Relaxed structures from a DFT study of Ar on Rh's site at the 1/2⟨110⟩ 60° dislocation in Rh (Fm-3m)

They can include metastable forms and reference structures, such as a clean host or a free molecule. Learned potentials proposed many of the starting structures, and made any amorphous part.

The defect in the dipole's cell (ArRh629), relaxed in PBEsol with the first 426 atoms held:
630
Lattice="40.6923 0 -0.6684 1.2043 26.2167 0.6924 0 0 8.0214" pbc="T T T"
Rh 19.523 1.009 -0.283
Rh 24.29 0.858 -0.246
Rh 25.884 3.016 -0.175
Rh 21.156 3.115 -0.21
Rh 22.783 5.244 -0.15
Rh 38.204 7.618 -0.202
Rh 30.61 3.037 -0.112
Rh 35.337 3.162 -0.056
Rh 27.461 5.187 -0.125
Rh 32.133 5.243 -0.098
Rh 36.815 5.379 -0.078
Rh 24.398 7.395 -0.107
Rh 29.011 7.377 -0.102
Rh 19.806 7.525 -0.113
Rh 33.62 7.463 -0.122
Rh 25.966 9.565 -0.075
Rh 21.406 9.667 -0.066
Rh 40.088 3.338 0.003
Rh 22.964 11.813 -0.026
Rh 24.514 13.964 0.006
Rh 23.121 18.385 0.141
Rh 2.021 7.829 0.24
Rh 22.22 22.829 0.285
Rh 23.88 24.935 0.37
Rh 0.868 5.543 0.703
Rh 2.701 1.299 0.774
Rh 7.524 1.367 0.937
Rh 4.237 3.482 0.891
Rh 17.13 1.117 1.041
Rh 12.33 1.321 1.006
Rh 9.119 3.534 1.036
Rh 40.47 7.722 1.049
Rh 21.91 0.917 1.071
Rh 23.523 3.05 1.142
Rh 18.78 3.206 1.115
Rh 13.991 3.427 1.091
Rh 5.761 5.64 1.101
Rh 28.246 3.013 1.191
Rh 25.124 5.201 1.198
Rh 29.797 5.202 1.227
Rh 20.435 5.313 1.179
Rh 34.471 5.305 1.249
Rh 15.682 5.508 1.171
Rh 10.679 5.668 1.161
Rh 22.096 7.448 1.227
Rh 26.704 7.371 1.234
Rh 31.317 7.41 1.23
Rh 35.918 7.533 1.186
Rh 17.535 7.624 1.223
Rh 13.092 7.872 1.235
Rh 32.972 3.09 1.255
Rh 37.709 3.246 1.306
Rh 39.172 5.462 1.281
Rh 8.712 7.89 1.279
Rh 23.683 9.601 1.267
Rh 28.251 9.561 1.252
Rh 19.139 9.757 1.275
Rh 14.644 9.988 1.295
Rh 10.167 10.113 1.344
Rh 25.233 11.763 1.299
Rh 20.701 11.896 1.32
Rh 16.198 12.118 1.341
Rh 4.257 7.856 1.431
Rh 5.706 10.07 1.444
Rh 7.198 12.293 1.428
Rh 11.697 12.292 1.371
Rh 22.263 14.033 1.359
Rh 17.765 14.255 1.383
Rh 13.247 14.443 1.402
Rh 8.709 14.504 1.432
Rh 19.325 16.389 1.43
Rh 14.805 16.59 1.442
Rh 2.382 25.305 1.436
Rh 2.685 12.212 1.54
Rh 4.172 14.444 1.496
Rh 5.676 16.668 1.478
Rh 10.244 16.691 1.451
Rh 20.916 18.511 1.486
Rh 16.405 18.732 1.489
Rh 7.199 18.879 1.478
Rh 11.812 18.861 1.483
Rh 22.987 20.644 1.546
Rh 18.137 20.854 1.539
Rh 4.077 21.012 1.474
Rh 13.427 21.012 1.526
Rh 8.749 21.069 1.501
Rh 5.6 23.218 1.488
Rh 7.151 25.407 1.544
Rh 1.209 9.975 1.613
Rh 19.818 22.943 1.608
Rh 15.054 23.141 1.586
Rh 10.326 23.24 1.551
Rh 11.919 25.398 1.622
Rh 21.478 25.03 1.687
Rh 16.687 25.248 1.658
Rh 0.304 1.219 2.051
Rh 1.797 3.434 2.077
Rh 5.11 1.342 2.204
Rh 9.931 1.367 2.315
Rh 6.673 3.512 2.323
Rh 3.327 5.594 2.303
Rh 24.29 0.858 2.428
Rh 19.523 1.009 2.391
Rh 14.732 1.227 2.363
Rh 16.392 3.313 2.441
Rh 11.568 3.517 2.406
Rh 25.884 3.016 2.499
Rh 21.156 3.115 2.464
Rh 22.783 5.244 2.524
Rh 27.461 5.187 2.549
Rh 18.073 5.403 2.511
Rh 13.223 5.612 2.504
Rh 8.193 5.663 2.482
Rh 38.204 7.618 2.472
Rh 30.61 3.037 2.562
Rh 35.337 3.162 2.617
Rh 32.133 5.243 2.576
Rh 36.815 5.379 2.596
Rh 24.398 7.395 2.567
Rh 29.011 7.377 2.572
Rh 19.806 7.525 2.561
Rh 33.62 7.463 2.552
Rh 15.296 7.746 2.563
Rh 10.905 7.923 2.589
Rh 25.966 9.565 2.599
Rh 21.406 9.667 2.608
Rh 16.886 9.868 2.619
Rh 22.964 11.813 2.648
Rh 40.088 3.338 2.677
Rh 6.492 7.859 2.666
Rh 7.936 10.096 2.723
Rh 12.404 10.082 2.652
Rh 18.446 12.002 2.666
Rh 13.949 12.223 2.691
Rh 9.446 12.31 2.731
Rh 24.514 13.964 2.68
Rh 20.013 14.139 2.709
Rh 15.511 14.36 2.73
Rh 4.946 12.263 2.812
Rh 6.442 14.485 2.795
Rh 10.978 14.492 2.751
Rh 21.568 16.268 2.755
Rh 17.072 16.499 2.775
Rh 7.96 16.694 2.798
Rh 12.528 16.655 2.783
Rh 23.121 18.385 2.815
Rh 18.676 18.633 2.826
Rh 4.893 18.845 2.82
Rh 14.114 18.809 2.823
Rh 9.506 18.885 2.816
Rh 6.413 21.054 2.822
Rh 3.238 23.165 2.794
Rh 4.764 25.371 2.82
Rh 2.021 7.829 2.913
Rh 3.464 10.04 2.855
Rh 20.527 20.749 2.879
Rh 15.775 20.943 2.871
Rh 11.086 21.055 2.852
Rh 17.43 23.051 2.935
Rh 7.963 23.243 2.859
Rh 12.687 23.206 2.908
Rh 9.538 25.418 2.928
Rh 22.22 22.829 2.959
Rh 23.88 24.935 3.044
Rh 19.08 25.14 3.009
Rh 14.3 25.339 2.979
Rh 2.701 1.299 3.447
Rh 0.868 5.543 3.376
Rh 7.524 1.367 3.611
Rh 4.237 3.482 3.565
Rh 21.91 0.917 3.744
Rh 17.13 1.117 3.714
Rh 12.33 1.321 3.679
Rh 9.119 3.534 3.71
Rh 40.47 7.722 3.722
Rh 23.523 3.05 3.816
Rh 18.78 3.206 3.788
Rh 13.991 3.427 3.765
Rh 15.682 5.508 3.845
Rh 5.761 5.64 3.775
Rh 10.679 5.668 3.835
Rh 28.247 3.013 3.864
Rh 32.972 3.09 3.929
Rh 25.124 5.201 3.871
Rh 29.797 5.202 3.901
Rh 20.435 5.313 3.852
Rh 34.471 5.305 3.923
Rh 22.096 7.448 3.901
Rh 26.704 7.371 3.908
Rh 31.317 7.41 3.904
Rh 35.918 7.533 3.86
Rh 17.535 7.624 3.897
Rh 13.092 7.872 3.909
Rh 23.683 9.601 3.941
Rh 28.251 9.561 3.926
Rh 19.139 9.757 3.949
Rh 37.709 3.246 3.98
Rh 39.172 5.462 3.955
Rh 8.712 7.89 3.953
Rh 14.644 9.988 3.969
Rh 10.167 10.113 4.018
Rh 25.233 11.763 3.972
Rh 20.7 11.896 3.994
Rh 16.198 12.118 4.015
Rh 11.697 12.292 4.044
Rh 22.263 14.033 4.033
Rh 4.257 7.856 4.105
Rh 5.706 10.07 4.117
Rh 7.198 12.293 4.102
Rh 17.765 14.255 4.057
Rh 13.247 14.443 4.076
Rh 8.709 14.504 4.106
Rh 19.325 16.389 4.104
Rh 14.805 16.59 4.116
Rh 10.244 16.691 4.125
Rh 4.077 21.012 4.148
Rh 2.382 25.305 4.11
Rh 2.685 12.212 4.213
Rh 4.172 14.444 4.17
Rh 5.676 16.668 4.152
Rh 20.916 18.511 4.16
Rh 16.405 18.732 4.162
Rh 7.199 18.879 4.152
Rh 11.812 18.861 4.156
Rh 22.987 20.644 4.22
Rh 18.137 20.854 4.213
Rh 13.427 21.012 4.2
Rh 8.749 21.069 4.175
Rh 5.6 23.218 4.161
Rh 10.326 23.24 4.225
Rh 7.151 25.407 4.217
Rh 1.209 9.975 4.286
Rh 19.818 22.943 4.282
Rh 15.054 23.141 4.26
Rh 16.687 25.248 4.332
Rh 11.919 25.398 4.295
Rh 21.478 25.03 4.36
Rh 0.304 1.219 4.725
Rh 1.797 3.434 4.751
Rh 5.11 1.342 4.877
Rh 14.732 1.227 5.036
Rh 9.931 1.367 4.989
Rh 6.672 3.512 4.996
Rh 3.327 5.594 4.977
Rh 24.29 0.858 5.102
Rh 19.523 1.009 5.065
Rh 21.156 3.115 5.138
Rh 16.392 3.313 5.115
Rh 11.568 3.517 5.079
Rh 38.204 7.618 5.146
Rh 25.884 3.016 5.173
Rh 30.61 3.037 5.236
Rh 22.783 5.244 5.198
Rh 27.461 5.187 5.223
Rh 32.133 5.243 5.25
Rh 18.073 5.403 5.184
Rh 13.223 5.612 5.177
Rh 8.193 5.663 5.156
Rh 24.398 7.395 5.241
Rh 29.011 7.377 5.246
Rh 19.806 7.525 5.234
Rh 33.62 7.463 5.226
Rh 15.296 7.746 5.237
Rh 35.337 3.162 5.291
Rh 40.088 3.338 5.35
Rh 36.815 5.379 5.27
Rh 6.492 7.859 5.34
Rh 10.905 7.923 5.263
Rh 25.966 9.565 5.272
Rh 21.406 9.667 5.282
Rh 16.886 9.868 5.293
Rh 12.404 10.082 5.325
Rh 22.964 11.813 5.321
Rh 18.446 12.002 5.34
Rh 7.936 10.096 5.397
Rh 13.949 12.223 5.365
Rh 9.446 12.31 5.404
Rh 24.514 13.964 5.353
Rh 20.013 14.139 5.382
Rh 15.511 14.36 5.403
Rh 10.978 14.492 5.425
Rh 21.568 16.268 5.429
Rh 17.072 16.499 5.448
Rh 3.464 10.04 5.529
Rh 4.946 12.263 5.486
Rh 6.442 14.485 5.469
Rh 7.96 16.694 5.472
Rh 12.528 16.655 5.456
Rh 23.121 18.385 5.488
Rh 18.676 18.633 5.5
Rh 4.893 18.845 5.494
Rh 14.114 18.809 5.497
Rh 9.506 18.885 5.49
Rh 15.775 20.943 5.544
Rh 6.413 21.054 5.496
Rh 11.086 21.055 5.526
Rh 3.238 23.165 5.468
Rh 7.963 23.243 5.533
Rh 4.764 25.371 5.494
Rh 2.021 7.829 5.587
Rh 20.527 20.749 5.552
Rh 22.22 22.829 5.633
Rh 17.43 23.051 5.608
Rh 12.687 23.206 5.582
Rh 9.538 25.418 5.602
Rh 23.88 24.935 5.718
Rh 19.08 25.14 5.682
Rh 14.3 25.339 5.653
Rh 0.868 5.543 6.05
Rh 2.701 1.299 6.121
Rh 4.237 3.482 6.239
Rh 7.524 1.367 6.284
Rh 21.91 0.917 6.418
Rh 17.13 1.117 6.388
Rh 12.33 1.321 6.353
Rh 13.991 3.427 6.438
Rh 9.119 3.534 6.383
Rh 5.761 5.64 6.449
Rh 40.47 7.722 6.396
Rh 23.523 3.05 6.489
Rh 28.247 3.013 6.538
Rh 18.78 3.206 6.462
Rh 25.124 5.201 6.545
Rh 20.435 5.313 6.526
Rh 15.682 5.508 6.518
Rh 10.679 5.668 6.509
Rh 35.918 7.533 6.533
Rh 32.972 3.09 6.603
Rh 29.797 5.202 6.575
Rh 34.471 5.305 6.596
Rh 39.172 5.462 6.629
Rh 22.096 7.448 6.574
Rh 26.704 7.371 6.581
Rh 31.317 7.41 6.577
Rh 17.535 7.624 6.571
Rh 8.712 7.89 6.627
Rh 13.092 7.872 6.583
Rh 23.683 9.601 6.614
Rh 28.251 9.561 6.599
Rh 19.139 9.757 6.622
Rh 14.644 9.988 6.643
Rh 25.233 11.763 6.646
Rh 37.709 3.246 6.654
Rh 10.167 10.113 6.691
Rh 20.701 11.896 6.667
Rh 16.198 12.118 6.689
Rh 11.697 12.292 6.718
Rh 22.263 14.033 6.706
Rh 17.765 14.255 6.731
Rh 4.257 7.856 6.778
Rh 5.706 10.071 6.791
Rh 7.198 12.293 6.775
Rh 4.172 14.444 6.843
Rh 13.247 14.443 6.75
Rh 8.709 14.504 6.78
Rh 19.325 16.389 6.778
Rh 14.805 16.59 6.79
Rh 5.676 16.668 6.826
Rh 10.244 16.691 6.799
Rh 20.916 18.511 6.834
Rh 16.405 18.732 6.836
Rh 7.199 18.879 6.826
Rh 11.812 18.861 6.83
Rh 4.077 21.012 6.821
Rh 8.749 21.069 6.848
Rh 5.6 23.218 6.835
Rh 2.382 25.305 6.784
Rh 2.685 12.212 6.887
Rh 22.987 20.644 6.893
Rh 18.137 20.854 6.886
Rh 13.427 21.012 6.874
Rh 15.054 23.141 6.934
Rh 10.326 23.24 6.898
Rh 7.151 25.407 6.891
Rh 1.209 9.975 6.96
Rh 19.818 22.943 6.956
Rh 21.478 25.03 7.035
Rh 16.687 25.248 7.006
Rh 11.919 25.398 6.969
Rh 0.304 1.219 7.398
Rh 1.797 3.434 7.424
Rh 5.11 1.342 7.551
Rh 14.732 1.227 7.71
Rh 9.931 1.367 7.662
Rh 6.672 3.512 7.67
Rh 3.327 5.594 7.651
Rh 16.392 3.313 7.788
Rh 11.568 3.517 7.753
Rh 8.193 5.663 7.829
Rh 18.073 5.403 7.858
Rh 13.223 5.612 7.851
Rh 15.296 7.746 7.911
Rh 10.905 7.924 7.936
Rh 6.492 7.859 8.014
Rh 16.886 9.868 7.967
Rh 12.404 10.082 7.999
Rh 18.446 12.002 8.014
Rh 13.949 12.223 8.038
Rh 7.936 10.096 8.07
Rh 9.446 12.31 8.078
Rh 20.013 14.139 8.057
Rh 15.511 14.36 8.078
Rh 6.442 14.485 8.143
Rh 10.978 14.492 8.1
Rh 21.568 16.268 8.102
Rh 17.072 16.499 8.123
Rh 7.96 16.694 8.146
Rh 12.528 16.655 8.131
Rh 3.238 23.165 8.142
Rh 3.464 10.04 8.202
Rh 4.946 12.263 8.16
Rh 18.676 18.633 8.174
Rh 4.893 18.845 8.168
Rh 14.114 18.809 8.171
Rh 9.506 18.885 8.164
Rh 20.527 20.749 8.227
Rh 15.775 20.943 8.219
Rh 6.413 21.054 8.171
Rh 11.086 21.055 8.2
Rh 7.963 23.243 8.207
Rh 4.764 25.371 8.168
Rh 17.43 23.051 8.283
Rh 12.687 23.206 8.256
Rh 14.3 25.339 8.327
Rh 9.538 25.418 8.276
Rh 19.08 25.14 8.357
Rh 39.641 9.875 -0.301
Rh 29.054 0.855 -0.177
Rh 35.099 9.695 -0.171
Rh 36.583 11.935 -0.232
Rh 33.53 14.031 -0.158
Rh 33.826 0.947 -0.062
Rh 30.533 9.586 -0.1
Rh 27.503 11.751 -0.054
Rh 32.039 11.805 -0.116
Rh 38.603 1.128 0.006
Rh 29.014 13.96 -0.046
Rh 26.045 16.141 0.039
Rh 30.508 16.179 -0.049
Rh 31.951 18.402 -0.008
Rh 27.497 18.363 0.111
Rh 25.52 20.587 0.217
Rh 30.422 20.623 0.274
Rh 27.078 22.725 0.339
Rh 31.924 22.806 0.43
Rh 28.674 24.897 0.431
Rh 33.502 24.952 0.599
Rh 35.439 20.787 0.693
Rh 36.826 22.928 0.703
Rh 38.296 25.128 0.7
Rh 40.1 20.878 0.785
Rh 41.57 23.094 0.764
Rh 40.329 14.303 0.939
Rh 38.713 18.637 0.898
Rh 38.848 12.039 1.029
Rh 37.257 16.379 0.999
Rh 26.668 0.843 1.118
Rh 37.375 9.775 1.109
Rh 35.799 14.1 1.094
Ar 34.187 18.637 1.126
Rh 31.445 0.884 1.227
Rh 32.817 9.631 1.208
Rh 34.31 11.863 1.171
Rh 31.264 13.981 1.244
Rh 32.743 16.171 1.218
Rh 36.21 1.032 1.31
Rh 29.772 11.775 1.259
Rh 26.765 13.945 1.323
Rh 28.276 16.159 1.338
Rh 23.808 16.173 1.401
Rh 29.716 18.4 1.412
Rh 1.116 16.554 1.544
Rh 25.307 18.33 1.467
Rh 2.593 18.791 1.496
Rh 27.993 20.593 1.573
Rh 24.636 22.74 1.644
Rh 32.744 20.751 1.711
Rh 29.508 22.757 1.716
Rh 26.274 24.891 1.734
Rh 31.085 24.927 1.826
Rh 34.4 22.811 1.981
Rh 35.901 25.034 1.999
Rh 37.744 20.791 2.104
Rh 39.2 23.01 2.076
Rh 40.689 25.223 2.069
Rh 40.995 18.721 2.189
Rh 41.113 12.135 2.286
Rh 38.064 14.203 2.348
Rh 39.534 16.469 2.263
Rh 36.454 18.511 2.319
Rh 39.641 9.874 2.373
Rh 36.583 11.933 2.439
Rh 29.054 0.854 2.499
Rh 35.099 9.693 2.504
Rh 33.528 14.028 2.52
Rh 35.012 16.213 2.453
Rh 33.826 0.947 2.612
Rh 30.533 9.585 2.573
Rh 27.503 11.751 2.619
Rh 32.038 11.803 2.56
Rh 29.015 13.965 2.629
Rh 30.508 16.189 2.62
Rh 38.6 1.124 2.679
Rh 26.045 16.141 2.714
Rh 31.891 18.44 2.74
Rh 3.395 16.62 2.842
Rh 27.496 18.363 2.787
Rh 1.744 20.951 2.802
Rh 1.903 14.384 2.883
Rh 25.513 20.588 2.892
Rh 30.384 20.635 2.954
Rh 27.076 22.724 3.014
Rh 31.941 22.798 3.13
Rh 28.674 24.896 3.105
Rh 33.505 24.954 3.275
Rh 35.37 20.693 3.383
Rh 36.812 22.916 3.38
Rh 41.566 23.093 3.438
Rh 38.299 25.13 3.374
Rh 40.095 20.877 3.458
Rh 40.328 14.303 3.612
Rh 38.699 18.634 3.562
Rh 38.849 12.036 3.702
Rh 37.272 16.364 3.674
Rh 26.669 0.842 3.791
Rh 37.375 9.776 3.785
Rh 34.308 11.856 3.845
Rh 35.802 14.086 3.773
Rh 31.444 0.884 3.901
Rh 32.817 9.631 3.883
Rh 29.768 11.769 3.933
Rh 31.268 13.991 3.92
Rh 32.756 16.216 3.87
Rh 34.173 18.405 3.875
Rh 36.208 1.031 3.984
Rh 26.766 13.945 3.997
Rh 28.276 16.156 4.012
Rh 23.808 16.173 4.075
Rh 25.308 18.331 4.142
Rh 29.698 18.405 4.098
Rh 1.117 16.555 4.216
Rh 2.594 18.791 4.17
Rh 27.989 20.597 4.251
Rh 32.846 20.654 4.349
Rh 24.636 22.741 4.318
Rh 29.512 22.757 4.395
Rh 26.274 24.891 4.408
Rh 31.087 24.921 4.498
Rh 34.404 22.801 4.648
Rh 39.193 23.01 4.748
Rh 35.9 25.029 4.673
Rh 40.691 25.223 4.743
Rh 37.747 20.793 4.777
Rh 39.539 16.466 4.936
Rh 40.977 18.721 4.858
Rh 39.641 9.875 5.047
Rh 41.113 12.135 4.96
Rh 38.069 14.202 5.021
Rh 36.447 18.525 4.976
Rh 36.58 11.95 5.114
Rh 35.018 16.249 5.108
Rh 29.051 0.86 5.171
Rh 30.534 9.585 5.247
Rh 35.1 9.693 5.178
Rh 32.038 11.809 5.232
Rh 33.528 14.034 5.192
Rh 33.826 0.947 5.286
Rh 27.502 11.751 5.293
Rh 29.017 13.964 5.302
Rh 30.513 16.187 5.295
Rh 38.599 1.124 5.354
Rh 26.046 16.143 5.388
Rh 31.948 18.422 5.351
Rh 3.394 16.62 5.516
Rh 27.51 18.36 5.467
Rh 1.745 20.949 5.474
Rh 1.903 14.383 5.556
Rh 25.513 20.588 5.566
Rh 30.414 20.625 5.62
Rh 27.077 22.724 5.688
Rh 31.944 22.789 5.793
Rh 28.676 24.897 5.78
Rh 33.504 24.95 5.946
Rh 38.3 25.131 6.046
Rh 35.358 20.691 6.06
Rh 40.101 20.881 6.13
Rh 36.81 22.915 6.051
Rh 41.569 23.094 6.111
Rh 38.724 18.636 6.235
Rh 40.328 14.303 6.288
Rh 37.279 16.362 6.341
Rh 38.849 12.037 6.377
Rh 35.803 14.092 6.44
Rh 34.232 18.394 6.429
Rh 26.668 0.843 6.465
Rh 37.375 9.776 6.456
Rh 34.309 11.86 6.519
Rh 31.445 0.884 6.574
Rh 32.817 9.631 6.556
Rh 29.769 11.77 6.605
Rh 31.268 13.99 6.592
Rh 32.757 16.222 6.576
Rh 36.21 1.031 6.659
Rh 26.766 13.945 6.671
Rh 23.808 16.173 6.748
Rh 28.278 16.156 6.687
Rh 25.306 18.331 6.816
Rh 29.729 18.401 6.774
Rh 2.593 18.791 6.842
Rh 1.116 16.555 6.891
Rh 27.995 20.595 6.922
Rh 32.825 20.652 7.022
Rh 24.637 22.74 6.992
Rh 29.516 22.753 7.065
Rh 26.274 24.892 7.081
Rh 31.083 24.93 7.168
Rh 34.384 22.804 7.318
Rh 35.898 25.03 7.345
Rh 37.765 20.8 7.447
Rh 39.204 23.016 7.42
Rh 40.691 25.225 7.417
Rh 40.996 18.721 7.538
Rh 41.113 12.135 7.633
Rh 39.537 16.47 7.613
Rh 36.511 18.529 7.6
Rh 38.065 14.205 7.698
Rh 35.028 16.234 7.765
Rh 1.745 20.951 8.148
Rh 1.903 14.383 8.23
Rh 3.394 16.62 8.189
